Relaxed structures from a DFT study of an O vacancy near the interface of amorphous ZrO2 on amorphous Al2O3

They can include metastable forms and reference structures, such as a clean host or a free molecule. Learned potentials proposed many of the starting structures, and made any amorphous part.

A periodic cell (Al52O157Zr40, charge +2), relaxed in r2SCAN:
249
Lattice="11 0 0 0 11 0 0 0 23.5601" pbc="T T T"
O 0.724 4.488 0.076
Zr 0.052 6.518 0.154
Zr 1.126 9.451 0.302
Zr 4.602 2.227 0.429
O 2.334 0.126 0.491
O 9.603 3.07 0.485
O 3.889 5.331 0.477
O 6.978 7.143 0.499
Zr 8.091 1.798 0.792
O 9.928 8.157 0.978
Zr 7.963 8.796 0.973
Zr 4.42 9.976 1.004
O 8.493 10.898 1.35
O 4.341 7.713 1.419
O 1.39 7.603 1.488
O 0.827 1.876 1.602
O 7.486 4.911 1.563
O 6.241 9.691 1.737
Zr 5.441 5.735 1.9
O 4.324 1.02 2.006
O 5.006 3.626 2.062
Zr 0.011 3.741 2.084
O 10.239 5.758 2.084
O 0.594 9.924 2.239
O 3.203 9.8 2.639
Zr 2.013 0.564 2.732
O 6.956 1.592 2.693
O 1.714 4.222 2.892
Zr 10.655 8.085 2.914
O 8.531 8.895 3.064
Zr 3.001 7.834 3.195
O 6.764 6.695 3.315
Zr 7.423 10.681 3.253
Zr 8.402 5.345 3.351
O 3.972 6.077 3.352
Zr 5.121 2.363 3.619
O 9.616 3.53 3.592
O 1.319 6.825 3.99
O 3.221 1.671 4.098
O 7.125 3.91 4.134
O 8.925 0.565 4.351
O 9.536 6.941 4.351
O 0.946 0.693 4.456
Zr 2.624 4.875 4.481
O 6.171 9.735 4.542
O 4.468 4.019 4.772
O 0.121 8.982 4.779
Zr 7.538 7.892 4.904
Zr 8.475 2.44 4.985
O 3.542 8.339 5.055
O 6.285 1.991 5.439
O 1.677 3.418 5.595
Zr 10.408 10.725 5.578
O 7.602 5.935 5.665
Zr 0.292 7.143 5.771
O 8.691 9.347 5.801
Zr 2.267 1.406 5.965
Zr 6.159 4.29 5.972
Zr 4.773 9.438 6.147
O 4.106 0.408 6.267
O 10.102 1.9 6.254
O 2.075 5.955 6.313
O 10.37 5.484 6.501
O 6.433 8.26 6.607
O 7.99 3.499 6.707
O 1.276 10.819 6.792
O 4.77 3.296 7.273
Zr 0.777 4.125 7.309
O 7.717 0.778 7.542
Zr 5.661 1.364 7.499
O 0.907 8.105 7.489
Zr 8.534 5.416 7.589
O 9.881 10.514 7.63
Zr 7.83 9.533 7.67
O 6.405 5.253 7.835
O 1.668 2.341 7.898
O 8.856 7.519 7.965
O 3.667 8.799 7.974
O 5.798 10.302 7.957
Zr 2.591 7.092 8.104
Zr 9.422 1.647 8.214
O 10.036 3.745 8.417
Zr 0.661 9.993 8.549
O 1.419 5.429 8.691
O 3.968 1.002 8.912
Zr 5.092 4.25 9.051
O 6.164 2.434 9.242
O 4.157 6.121 9.373
O 10.997 0.835 9.507
O 8.565 5.565 9.629
O 8.444 9.526 9.64
Zr 4.298 10.063 9.577
Zr 2.232 1.813 9.835
O 3.194 3.71 9.842
O 2.166 10.466 9.891
Zr 9.406 7.508 9.989
O 8.888 2.192 10.12
O 2.194 7.405 10.136
O 0.035 8.758 10.088
O 5.829 8.528 10.151
Zr 9.581 4.052 10.637
Zr 2.026 5.303 10.628
O 0.799 3.646 10.656
O 5.769 10.985 10.752
O 5.594 4.098 11.092
O 10.656 6.07 11.097
Zr 4.588 7.243 11.072
Zr 5.616 1.935 11.152
Zr 7.26 9.698 11.261
O 3.663 9.036 11.421
Zr 10.144 0.858 11.473
O 3.682 1.646 11.466
Zr 1.536 8.983 11.61
O 8.415 7.899 11.652
O 1.262 1.418 11.798
O 8.174 0.421 11.986
O 8.257 4.468 12.183
O 3.244 6.013 12.175
O 6.195 6.574 12.232
O 10.147 2.725 12.294
Al 6.54 4.831 12.325
O 10.929 10.12 12.315
Al 0.859 3.139 12.4
Al 2.731 1.224 12.934
Al 10.767 6.294 12.877
O 6.449 2.17 12.977
O 1.132 7.476 13.003
O 0.744 4.812 13.139
Al 7.548 7.384 13.176
O 6.938 9.133 13.22
O 2.114 10.454 13.395
O 2.23 2.914 13.545
Al 8.101 1.386 13.568
O 9.118 6.34 13.703
O 4.247 0.643 13.816
Al 2.766 6.619 13.817
O 9.803 0.755 13.878
O 6.623 4.641 14.082
Al 0.31 10.693 14.073
Al 8.412 4.579 14.182
O 3.562 8.207 14.152
Al 5.598 1.553 14.426
Al 3.584 10.021 14.444
O 8.644 2.847 14.502
O 4.38 5.87 14.639
O 7.009 0.505 14.754
Al 1.549 4.101 14.839
O 6.774 7.315 14.925
Al 6.846 9.738 14.884
O 0.868 1.214 15.051
Al 10.23 2.141 15.098
O 1.946 5.848 15.242
Al 4.915 7.54 15.188
Al 5.388 4.621 15.325
O 10.838 3.871 15.445
O 10.82 9.652 15.405
O 5.177 9.505 15.47
O 5.194 2.818 15.597
O 8.227 9.189 15.836
O 8.432 5.227 15.975
O 3.064 10.813 15.957
Al 8.209 7.319 16.09
Al 2.176 1.343 16.227
O 2.378 3.197 16.168
O 9.983 7.091 16.384
O 9.675 1.237 16.515
Al 9.329 10.433 16.546
Al 10.245 5.204 16.61
Al 0.055 8.463 16.692
O 4.297 7.337 16.842
Al 2.269 6.264 16.99
O 5.842 4.903 17.064
Al 4.333 10.3 17.186
O 1.626 7.928 17.341
Al 5.499 2.391 17.359
O 5.313 0.71 17.519
Al 7.63 4.678 17.51
O 0.714 5.519 17.547
O 7.238 2.861 17.55
Al 8.522 1.681 17.739
O 7.353 7.144 17.664
O 8.016 0.005 17.779
O 10.336 9.691 17.822
O 2.452 1.545 17.934
Al 2.506 3.388 17.96
Al 5.604 7.603 17.982
O 9.565 4.373 18.098
O 3.169 5.173 18.078
O 5.513 9.321 18.194
O 2.965 10.073 18.399
O 4.371 3.149 18.579
Al 4.874 4.964 18.62
Al 6.849 10.273 18.835
Al 2.121 8.661 18.877
O 1.134 3.55 19.128
Al 0.123 5.059 19.22
O 9.137 2.05 19.32
O 7.604 5.126 19.262
O 5.295 6.565 19.34
Al 2.648 0.508 19.44
Al 8.029 6.976 19.421
Al 10.662 10.369 19.423
O 9.757 6.849 19.639
O 7.665 8.876 19.627
O 0.824 0.624 19.729
Al 8.787 3.828 19.762
O 0.671 8.986 19.85
O 1.103 6.21 20.239
O 3.027 7.907 20.169
O 6.673 0.422 20.26
Al 0.942 2.299 20.359
O 5.316 4.403 20.423
O 2.7 1.996 20.476
Al 3.936 3.202 20.568
Al 0.007 7.552 20.609
O 9.421 10.778 20.584
Al 8.242 1.264 20.694
O 10.225 4.23 20.723
O 3.715 10.64 20.765
O 7.805 3.013 21.035
Al 2.69 6.298 21.008
Al 5.777 6.05 21.095
O 7.281 6.991 21.13
Al 7.226 8.727 21.317
Al 3.958 8.897 21.334
Al 5.254 0.29 21.434
O 2.961 4.525 21.351
O 5.02 2.209 21.602
O 5.646 9.374 21.675
Al 6.343 3.436 21.809
O 4.392 6.93 21.871
O 0.401 2.381 22.07
O 0.117 8.061 22.322
Al 9.474 10.622 22.333
O 8.414 1.011 22.489
Al 10.325 3.836 22.508
O 6.43 5.045 22.509
O 8.352 9.27 22.565
O 2.043 6.383 22.756
O 9.415 5.493 22.928
O 3.156 8.867 23.04
O 0.033 10.931 23.046
Al 2.512 4.531 23.118
O 5.111 0.346 23.233
Al 1.252 1.497 23.425
O 2.735 2.756 23.437
O 6.538 2.711 23.515
Al 7.746 5.647 23.49
Al 3.565 7.056 23.49

A periodic cell (Al52O157Zr40, charge +2), relaxed in r2SCAN:
249
Lattice="11 0 0 0 11 0 0 0 23.5601" pbc="T T T"
O 0.743 4.458 0.085
Zr 0.074 6.494 0.166
Zr 1.135 9.413 0.342
Zr 4.618 2.21 0.42
O 2.365 0.093 0.524
O 9.638 3.05 0.483
O 3.849 5.32 0.478
O 7.068 7.168 0.499
Zr 8.125 1.808 0.808
Zr 8.064 8.79 1.046
Zr 4.449 9.937 0.978
O 10.037 8.145 1.096
O 1.51 7.545 1.437
O 4.397 7.698 1.38
O 8.525 10.911 1.389
O 7.527 4.907 1.53
O 0.862 1.834 1.613
O 6.271 9.688 1.71
Zr 5.451 5.711 1.837
O 4.383 1.024 2.013
O 5.036 3.629 2.026
Zr 0.067 3.704 2.103
O 10.307 5.724 2.107
O 0.723 9.845 2.313
Zr 2.087 0.534 2.727
O 3.323 9.801 2.674
O 7.038 1.661 2.751
O 1.742 4.195 2.914
Zr 10.873 7.935 3.024
O 8.443 8.924 3.135
Zr 3.111 7.823 3.226
Zr 7.368 10.693 3.233
Zr 8.426 5.322 3.309
O 4.042 6.049 3.321
O 6.748 6.646 3.304
Zr 5.127 2.403 3.616
O 9.589 3.481 3.552
O 1.475 6.841 3.974
O 3.255 1.654 4.101
O 7.123 3.945 4.151
O 9.469 6.936 4.293
O 0.968 0.73 4.443
O 8.838 0.467 4.467
Zr 2.618 4.976 4.499
O 6.199 9.745 4.597
O 4.466 4.027 4.764
Zr 7.411 7.89 4.833
O 0.12 8.975 4.822
Zr 8.429 2.414 4.943
O 3.694 8.27 5.095
O 6.266 2.001 5.437
O 1.644 3.452 5.543
Zr 10.487 10.798 5.523
O 7.605 5.973 5.723
O 8.84 9.037 5.898
Zr 2.29 1.487 5.96
Zr 6.138 4.328 5.964
O 10.081 1.911 6.201
Zr 10.388 7.543 6.194
Zr 4.759 9.466 6.224
O 4.107 0.445 6.298
O 10.397 5.518 6.459
O 2.446 5.733 6.512
O 7.969 3.467 6.697
O 6.454 8.325 6.661
O 1.296 10.909 6.802
O 4.763 3.318 7.267
Zr 0.867 4.251 7.269
O 7.734 0.785 7.534
Zr 5.652 1.411 7.502
O 0.888 8.165 7.472
Zr 8.556 5.286 7.609
O 9.9 10.522 7.581
Zr 7.814 9.64 7.655
O 1.655 2.427 7.884
O 6.424 5.245 7.86
O 9.132 7.42 7.886
Zr 2.571 7.096 8.019
O 3.629 8.862 7.993
O 5.794 10.358 8.001
Zr 9.471 1.689 8.171
O 10.047 3.785 8.38
Zr 0.705 10.026 8.543
O 1.265 5.613 8.74
O 3.952 1.055 8.927
Zr 5.062 4.293 9.043
O 6.158 2.472 9.239
O 4.107 6.154 9.371
O 0.001 0.865 9.478
O 8.554 5.585 9.628
O 8.376 9.414 9.567
Zr 4.277 10.108 9.608
Zr 2.217 1.868 9.823
O 3.146 3.77 9.796
O 2.161 10.512 9.911
Zr 9.448 7.486 10.019
O 8.897 2.217 10.079
O 0.028 8.794 10.076
O 2.248 7.472 10.212
O 5.778 8.561 10.169
Zr 9.573 4.061 10.64
Zr 2.013 5.368 10.611
O 0.78 3.699 10.665
O 5.771 0.017 10.766
Zr 5.602 1.972 11.145
O 5.561 4.129 11.086
O 10.642 6.109 11.137
Zr 4.512 7.293 11.081
Zr 7.238 9.693 11.252
Zr 10.153 0.873 11.46
O 3.666 1.71 11.465
O 3.66 9.118 11.475
Zr 1.539 9.003 11.629
O 8.427 7.915 11.656
O 1.252 1.454 11.784
O 8.19 0.411 11.953
O 8.238 4.489 12.165
O 3.224 6.011 12.199
O 6.172 6.61 12.219
O 10.128 2.739 12.276
Al 6.52 4.873 12.306
O 10.921 10.143 12.311
Al 0.841 3.173 12.404
Al 2.72 1.253 12.93
Al 10.758 6.316 12.919
O 6.453 2.172 12.962
O 1.121 7.497 13.033
O 0.699 4.82 13.178
Al 7.531 7.396 13.175
O 6.929 9.149 13.209
O 2.099 10.485 13.395
Al 8.101 1.394 13.547
O 2.202 2.926 13.555
O 9.095 6.352 13.712
O 4.235 0.667 13.814
Al 2.761 6.628 13.839
O 9.802 0.775 13.866
O 6.612 4.669 14.064
Al 0.301 10.71 14.079
Al 8.395 4.591 14.176
O 3.55 8.223 14.163
Al 5.598 1.566 14.423
Al 3.572 10.04 14.438
O 8.638 2.861 14.487
O 7.012 0.514 14.736
O 4.374 5.898 14.66
Al 1.533 4.098 14.857
O 6.769 7.334 14.927
Al 6.846 9.749 14.88
O 0.849 1.219 15.077
Al 10.213 2.146 15.112
Al 4.91 7.567 15.204
Al 5.39 4.649 15.322
O 1.939 5.845 15.256
O 10.811 9.656 15.404
O 10.829 3.862 15.473
O 5.177 9.521 15.465
O 5.198 2.853 15.571
O 8.224 9.194 15.833
O 8.421 5.23 15.98
O 3.043 10.799 15.956
Al 8.205 7.322 16.095
Al 2.175 1.336 16.236
O 2.381 3.196 16.177
O 9.983 7.09 16.383
O 9.634 1.23 16.511
Al 10.235 5.2 16.619
Al 9.325 10.427 16.554
Al 0.058 8.463 16.688
O 4.323 7.372 16.864
Al 2.246 6.252 17.004
O 5.846 4.907 17.069
Al 4.345 10.3 17.172
Al 5.487 2.417 17.332
O 1.624 7.922 17.341
O 5.275 0.746 17.425
O 7.23 2.856 17.546
Al 7.634 4.665 17.515
O 0.703 5.51 17.558
O 7.366 7.161 17.683
Al 8.494 1.66 17.752
O 10.342 9.687 17.826
O 8.016 10.978 17.809
O 2.455 1.539 17.941
Al 2.513 3.383 17.968
Al 5.622 7.626 18.006
O 9.559 4.362 18.102
O 3.174 5.182 18.084
O 5.545 9.351 18.212
O 2.981 10.06 18.396
O 4.375 3.159 18.584
Al 4.883 4.978 18.628
Al 2.131 8.65 18.877
Al 6.906 10.22 18.901
O 1.144 3.541 19.136
Al 0.125 5.046 19.231
O 9.12 2.041 19.325
O 7.605 5.113 19.266
Al 2.666 0.492 19.439
O 5.319 6.574 19.36
Al 10.677 10.357 19.431
Al 8.03 6.948 19.45
O 0.84 0.609 19.735
O 9.758 6.825 19.661
O 7.68 8.829 19.701
Al 8.793 3.817 19.77
O 0.679 8.969 19.857
O 1.11 6.204 20.226
O 3.042 7.89 20.161
O 6.692 0.406 20.279
Al 0.969 2.284 20.364
O 5.335 4.401 20.434
O 2.725 1.977 20.474
Al 3.958 3.187 20.559
Al 0.012 7.537 20.622
O 9.436 10.769 20.59
Al 8.255 1.26 20.718
O 10.238 4.209 20.727
O 3.736 10.615 20.764
Al 2.694 6.28 20.997
O 7.823 3.017 21.063
Al 5.762 6.041 21.127
O 7.298 6.939 21.187
O 2.973 4.504 21.336
Al 3.968 8.869 21.342
Al 5.267 0.271 21.437
Al 7.247 8.678 21.402
O 5.04 2.199 21.599
O 5.659 9.344 21.705
Al 6.353 3.431 21.828
O 4.375 6.92 21.89
O 0.422 2.356 22.072
O 0.098 8.043 22.341
Al 9.502 10.613 22.34
O 8.442 0.998 22.505
Al 10.349 3.813 22.513
O 6.391 5.035 22.565
O 8.402 9.253 22.61
O 2.022 6.351 22.718
O 9.442 5.476 22.925
O 3.135 8.851 23.035
Al 2.512 4.501 23.102
O 0.057 10.911 23.074
O 5.117 0.334 23.226
Al 1.269 1.462 23.433
O 2.748 2.725 23.427
O 6.559 2.684 23.52
Al 7.769 5.664 23.454
Al 3.501 7.045 23.514

A periodic cell (Al52O157Zr40, charge +2), relaxed in r2SCAN:
249
Lattice="11 0 0 0 11 0 0 0 23.5601" pbc="T T T"
O 0.719 4.492 0.067
Zr 0.024 6.513 0.172
Zr 1.156 9.49 0.3
O 2.37 0.149 0.458
Zr 4.623 2.279 0.495
O 9.624 3.063 0.491
O 3.866 5.344 0.485
O 6.944 7.163 0.616
Zr 8.086 1.813 0.791
O 9.814 8.076 1.047
Zr 7.912 8.885 1.031
Zr 4.418 10.006 0.975
O 4.322 7.718 1.408
O 8.459 10.932 1.428
O 1.346 7.636 1.482
O 0.871 1.859 1.619
O 7.497 4.931 1.587
O 6.189 9.754 1.825
Zr 5.433 5.756 1.877
O 4.277 1.07 2.047
O 5.023 3.707 2.106
Zr 10.99 3.695 2.094
O 10.226 5.646 2.062
O 0.595 9.961 2.237
O 6.918 1.693 2.598
O 3.182 9.816 2.578
Zr 2.127 0.637 2.764
O 1.716 4.233 2.836
Zr 10.666 8.178 2.902
Zr 2.935 7.849 3.138
O 8.428 8.961 3.115
Zr 8.473 5.285 3.35
O 3.989 6.152 3.435
Zr 7.329 10.839 3.362
O 6.662 6.466 3.507
O 9.552 3.498 3.612
Zr 5.204 2.502 3.747
O 1.253 6.837 3.939
O 3.307 1.791 4.162
O 9.544 6.97 4.23
O 7.034 3.947 4.339
O 8.952 0.568 4.377
O 1.083 0.705 4.504
Zr 2.568 4.87 4.453
O 6.208 9.641 4.614
Zr 7.595 7.963 4.816
O 0.037 9.02 4.813
O 4.452 4.138 4.864
O 3.235 8.505 4.982
Zr 8.37 2.454 5.122
O 6.433 1.51 5.195
Zr 5.941 5.438 5.531
O 1.671 3.416 5.573
Zr 10.51 10.85 5.566
O 7.924 5.951 5.657
Zr 0.281 7.162 5.746
O 5.785 7.453 5.921
O 8.583 9.239 5.949
Zr 4.694 9.27 6.042
Zr 2.412 1.437 6.067
O 4.125 0.259 6.189
O 10.184 1.905 6.245
O 2.06 5.979 6.26
O 10.372 5.54 6.575
O 8.136 3.303 6.925
O 1.341 10.849 6.853
O 4.511 2.926 7.2
Zr 0.774 4.097 7.277
Zr 5.647 1.24 7.358
O 6.275 5.148 7.516
O 0.887 8.091 7.487
O 7.722 0.761 7.592
Zr 8.503 5.245 7.573
O 9.915 10.565 7.604
Zr 7.969 9.612 7.832
O 5.914 10.034 7.751
O 1.691 2.348 7.91
O 3.71 8.699 7.947
Zr 2.558 7.052 8.1
O 8.659 7.561 8.099
Zr 9.395 1.726 8.187
O 10.112 3.758 8.473
Zr 0.651 9.976 8.557
O 1.509 5.326 8.656
O 3.966 0.806 8.817
Zr 5.045 4.047 8.801
O 6.134 2.351 9.121
O 4.168 5.974 9.343
O 0.055 0.838 9.507
Zr 4.344 9.945 9.546
O 8.506 5.483 9.598
Zr 2.246 1.687 9.811
O 3.27 3.554 9.804
O 8.605 9.656 9.771
O 2.183 10.376 9.898
Zr 9.391 7.452 10.019
O 8.89 2.173 10.116
O 2.214 7.308 10.107
O 5.917 8.462 10.129
O 0.068 8.678 10.082
Zr 2.201 5.176 10.561
O 5.848 10.956 10.604
O 0.87 3.641 10.678
Zr 9.611 4.038 10.654
O 5.664 4.04 10.966
Zr 4.672 7.132 11.007
Zr 5.656 1.914 11.083
O 10.575 6.026 11.114
Zr 7.285 9.692 11.297
Zr 10.158 0.809 11.447
O 3.734 1.534 11.419
O 3.715 8.928 11.36
Zr 1.562 8.915 11.586
O 8.391 7.871 11.656
O 1.296 1.378 11.786
O 8.177 0.417 12.007
O 8.282 4.424 12.193
O 3.295 5.969 12.158
O 6.219 6.497 12.22
O 10.181 2.675 12.267
Al 6.553 4.739 12.279
O 10.959 10.083 12.302
Al 0.891 3.103 12.398
Al 2.767 1.183 12.907
O 6.449 2.164 12.939
Al 10.78 6.243 12.88
O 1.158 7.417 12.981
O 0.723 4.754 13.184
Al 7.543 7.336 13.183
O 6.934 9.101 13.235
O 2.142 10.422 13.392
O 2.276 2.884 13.527
Al 8.126 1.38 13.565
O 9.121 6.316 13.707
O 4.275 0.611 13.803
Al 2.797 6.591 13.8
O 9.821 0.729 13.884
O 6.623 4.596 14.061
Al 0.332 10.67 14.065
Al 8.413 4.563 14.178
O 3.576 8.188 14.153
Al 5.611 1.552 14.396
O 8.671 2.833 14.495
Al 3.604 10.002 14.451
O 4.398 5.847 14.636
O 7.017 0.504 14.743
Al 1.556 4.086 14.835
O 6.782 7.277 14.929
Al 6.854 9.738 14.887
O 0.888 1.199 15.049
Al 10.251 2.12 15.105
O 1.967 5.835 15.236
Al 4.925 7.518 15.188
Al 5.404 4.597 15.322
O 10.837 9.637 15.406
O 10.858 3.839 15.484
O 5.192 9.488 15.481
O 5.215 2.783 15.61
O 8.232 9.182 15.838
O 8.44 5.207 15.98
O 3.101 10.825 15.96
Al 8.216 7.309 16.092
Al 2.196 1.346 16.221
O 2.404 3.193 16.163
O 9.988 7.08 16.388
O 9.691 1.226 16.525
Al 10.26 5.192 16.615
Al 9.337 10.423 16.553
Al 0.064 8.45 16.693
O 4.293 7.311 16.838
Al 2.297 6.264 16.983
O 5.853 4.895 17.063
Al 4.333 10.3 17.204
O 1.635 7.924 17.347
Al 5.522 2.369 17.377
Al 7.639 4.682 17.521
O 0.733 5.521 17.547
O 5.356 0.682 17.604
O 7.256 2.859 17.562
O 7.354 7.146 17.666
O 8.026 0.004 17.789
Al 8.542 1.678 17.752
O 10.347 9.681 17.827
O 2.479 1.546 17.931
Al 2.525 3.389 17.957
Al 5.601 7.594 17.977
O 9.58 4.39 18.12
O 3.183 5.166 18.085
O 5.49 9.303 18.2
O 2.955 10.077 18.406
O 4.395 3.146 18.589
Al 4.89 4.959 18.626
Al 6.8 10.316 18.819
Al 2.113 8.662 18.884
O 1.15 3.547 19.126
Al 0.145 5.053 19.217
O 9.141 2.059 19.337
O 7.607 5.138 19.274
O 5.304 6.565 19.342
Al 2.655 0.516 19.444
Al 8.011 7.008 19.435
Al 10.667 10.371 19.426
O 7.613 8.905 19.634
O 0.827 0.632 19.724
O 9.731 6.901 19.669
Al 8.794 3.843 19.778
O 0.677 8.996 19.877
O 1.09 6.229 20.242
O 3.033 7.915 20.169
O 6.669 0.435 20.281
Al 0.948 2.304 20.363
O 5.321 4.417 20.443
O 2.706 2.001 20.483
Al 3.94 3.211 20.583
Al 10.992 7.568 20.636
O 9.423 10.774 20.586
Al 8.24 1.272 20.706
O 10.242 4.237 20.73
O 3.734 10.655 20.769
Al 2.68 6.308 21.007
O 7.815 3.031 21.058
Al 5.777 6.068 21.102
O 7.271 7.023 21.158
Al 7.216 8.765 21.332
Al 3.963 8.912 21.332
O 2.955 4.538 21.352
Al 5.256 0.329 21.463
O 5.027 2.232 21.615
O 5.637 9.397 21.744
Al 6.346 3.466 21.825
O 4.388 6.942 21.871
O 0.416 2.383 22.077
Al 9.48 10.618 22.331
O 0.086 8.081 22.361
O 8.415 1.004 22.498
Al 10.33 3.839 22.512
O 6.423 5.084 22.537
O 8.335 9.29 22.604
O 2.029 6.4 22.756
O 9.397 5.501 22.93
O 3.147 8.878 23.028
Al 2.499 4.542 23.118
O 0.031 10.937 23.059
O 5.149 0.405 23.269
Al 1.287 1.52 23.432
O 2.757 2.777 23.453
O 6.542 2.758 23.522
Al 7.739 5.697 23.518
Al 3.557 7.066 23.475

A periodic cell (Al52O157Zr40, charge +1, net moment 1 μB), relaxed in r2SCAN:
249
Lattice="11 0 0 0 11 0 0 0 23.5601" pbc="T T T"
O 0.697 4.479 0.074
Zr 10.976 6.499 0.087
Zr 1.19 9.35 0.291
Zr 4.594 2.223 0.427
O 9.611 3.03 0.522
O 3.829 5.348 0.462
O 6.985 7.154 0.504
O 2.366 0.076 0.604
Zr 8.09 1.768 0.839
O 9.974 8.218 0.987
Zr 7.943 8.818 1.001
Zr 4.33 9.975 1.049
O 1.408 7.387 1.347
O 4.308 7.741 1.308
O 8.497 10.891 1.415
O 7.424 4.91 1.582
O 0.861 1.862 1.677
O 6.219 9.708 1.746
Zr 5.357 5.788 1.935
O 4.297 1.068 2.026
O 4.973 3.674 2.042
Zr 0.005 3.736 2.108
O 10.165 5.784 2.09
O 0.897 9.639 2.362
O 6.91 1.565 2.719
Zr 2.113 0.546 2.819
Zr 2.744 7.944 2.817
O 1.666 4.315 2.919
Zr 10.577 8.02 2.953
O 3.445 9.838 3.002
O 8.481 8.876 3.084
O 3.856 6.265 3.312
O 6.703 6.688 3.341
Zr 7.335 10.642 3.319
Zr 8.342 5.341 3.352
Zr 5.124 2.431 3.619
O 9.581 3.529 3.586
O 1.241 6.96 3.987
O 3.262 1.71 4.145
O 7.089 3.894 4.137
O 8.883 0.565 4.352
O 9.455 6.935 4.384
O 0.972 0.697 4.464
Zr 2.615 5.022 4.469
O 6.104 9.62 4.607
O 4.475 4.146 4.728
O 0.011 8.997 4.811
Zr 8.447 2.441 4.994
Zr 7.487 7.893 4.96
O 6.245 1.996 5.454
O 1.737 3.448 5.588
Zr 10.397 10.753 5.588
O 7.543 5.938 5.683
Zr 0.178 7.164 5.822
O 8.644 9.396 5.796
Zr 2.297 1.448 6.003
Zr 6.132 4.325 5.984
O 3.772 7.668 6.114
O 10.086 1.917 6.239
O 1.855 5.909 6.23
O 4.09 0.389 6.319
Zr 4.785 9.36 6.383
O 10.298 5.435 6.46
O 7.966 3.507 6.708
O 6.512 8.277 6.753
O 1.284 10.863 6.788
O 4.734 3.335 7.263
Zr 0.805 4.199 7.26
Zr 5.64 1.387 7.503
O 0.954 8.136 7.453
O 7.73 0.796 7.56
Zr 8.528 5.413 7.609
O 9.93 10.515 7.645
Zr 7.868 9.601 7.684
O 1.652 2.392 7.904
O 6.409 5.27 7.853
Zr 2.762 7.183 7.858
O 8.985 7.505 7.922
O 5.793 10.327 8.009
Zr 9.46 1.676 8.215
O 3.496 9.07 8.195
O 10.046 3.784 8.426
Zr 0.777 9.996 8.545
O 1.524 5.539 8.606
O 3.952 1.089 8.937
Zr 5.067 4.301 9.045
O 6.153 2.491 9.224
O 4.174 6.208 9.309
O 0.009 0.869 9.499
O 8.569 5.601 9.643
O 8.459 9.504 9.644
Zr 4.263 10.198 9.732
Zr 2.202 1.895 9.847
O 3.194 3.769 9.859
Zr 9.444 7.535 9.973
O 2.138 10.57 10.011
O 8.883 2.214 10.108
O 0.073 8.78 10.064
O 2.292 7.484 10.237
O 5.787 8.611 10.207
O 0.801 3.71 10.65
Zr 9.584 4.068 10.625
Zr 2.014 5.417 10.562
O 5.859 0.081 10.755
Zr 5.602 2.013 11.141
O 5.595 4.154 11.081
O 10.695 6.109 11.092
Zr 4.508 7.315 11.057
Zr 7.277 9.711 11.268
Zr 10.165 0.878 11.46
O 3.68 1.642 11.472
O 3.672 9.142 11.531
O 8.434 7.91 11.649
Zr 1.549 9.01 11.626
O 1.253 1.476 11.812
O 8.22 0.418 11.994
O 8.252 4.507 12.174
O 3.249 6 12.181
O 6.17 6.63 12.226
O 10.141 2.755 12.275
Al 6.536 4.903 12.306
O 10.921 10.141 12.319
Al 0.853 3.196 12.398
Al 2.719 1.252 12.942
Al 10.768 6.321 12.884
O 6.46 2.172 12.962
O 1.135 7.492 13.035
O 0.694 4.826 13.187
Al 7.545 7.406 13.163
O 6.959 9.155 13.227
O 2.1 10.486 13.41
Al 8.114 1.398 13.556
O 2.224 2.944 13.55
O 9.112 6.363 13.709
O 4.239 0.662 13.825
Al 2.765 6.621 13.814
O 9.813 0.781 13.892
O 6.622 4.664 14.061
Al 0.305 10.712 14.076
Al 8.408 4.592 14.155
O 3.555 8.214 14.17
Al 5.607 1.56 14.411
Al 3.578 10.033 14.435
O 8.647 2.865 14.495
O 4.383 5.883 14.651
O 7.02 0.518 14.75
Al 1.542 4.102 14.849
O 6.775 7.327 14.925
Al 6.856 9.751 14.889
O 0.868 1.224 15.07
Al 10.227 2.148 15.112
O 1.956 5.841 15.246
Al 4.917 7.551 15.19
Al 5.397 4.634 15.312
O 10.812 9.664 15.407
O 10.841 3.857 15.473
O 5.186 9.517 15.471
O 5.208 2.834 15.576
O 8.23 9.193 15.846
O 8.431 5.225 15.975
O 3.063 10.805 15.955
Al 8.212 7.316 16.082
Al 2.188 1.339 16.227
O 2.391 3.197 16.173
O 9.986 7.087 16.381
O 9.662 1.238 16.524
Al 10.239 5.194 16.606
Al 9.335 10.434 16.552
Al 0.054 8.462 16.679
O 4.317 7.357 16.851
Al 2.257 6.246 16.988
O 5.852 4.895 17.059
Al 4.354 10.294 17.168
Al 5.5 2.398 17.335
O 1.623 7.915 17.316
O 5.3 0.724 17.476
Al 7.639 4.661 17.509
O 0.713 5.492 17.536
O 7.239 2.851 17.552
O 7.367 7.145 17.667
Al 8.516 1.669 17.758
O 10.345 9.688 17.826
O 8.023 10.991 17.802
O 2.455 1.537 17.933
Al 2.509 3.378 17.963
Al 5.622 7.61 17.985
O 9.569 4.347 18.098
O 3.173 5.176 18.087
O 5.542 9.332 18.209
O 2.978 10.062 18.377
O 4.372 3.145 18.566
Al 4.884 4.958 18.61
Al 2.136 8.648 18.841
Al 6.89 10.243 18.879
O 1.139 3.524 19.135
Al 0.122 5.027 19.204
O 9.131 2.033 19.34
O 7.615 5.106 19.264
O 5.329 6.551 19.33
Al 2.666 0.494 19.426
Al 8.035 6.954 19.423
Al 10.683 10.357 19.432
O 9.763 6.811 19.606
O 0.844 0.609 19.736
O 7.706 8.852 19.656
Al 8.796 3.811 19.778
O 0.695 8.967 19.832
O 3.059 7.875 20.1
O 1.117 6.197 20.165
O 6.705 0.406 20.289
Al 0.968 2.281 20.385
O 5.34 4.378 20.405
O 2.724 1.975 20.471
Al 3.962 3.178 20.553
Al 0.016 7.524 20.558
O 9.465 10.765 20.62
Al 8.272 1.244 20.736
O 10.242 4.21 20.735
O 3.743 10.626 20.726
Al 2.698 6.262 20.939
O 7.839 3.003 21.079
Al 5.788 6.022 21.085
O 7.295 6.961 21.14
O 2.971 4.491 21.32
Al 7.249 8.698 21.346
Al 3.973 8.876 21.275
Al 5.262 0.262 21.447
O 5.039 2.191 21.6
O 5.658 9.35 21.642
Al 6.356 3.412 21.827
O 4.391 6.899 21.822
O 0.407 2.343 22.096
O 0.037 8.019 22.264
Al 9.528 10.6 22.373
O 8.458 0.99 22.53
Al 10.307 3.784 22.525
O 6.394 5.024 22.519
O 2.007 6.352 22.649
O 8.357 9.277 22.592
O 9.351 5.423 22.934
O 3.113 8.847 22.915
Al 2.481 4.52 23.087
O 0.081 10.916 23.128
O 5.059 0.318 23.239
O 2.721 2.738 23.436
Al 3.521 7.039 23.4
Al 1.245 1.454 23.496
O 6.544 2.676 23.528
Al 7.695 5.625 23.517
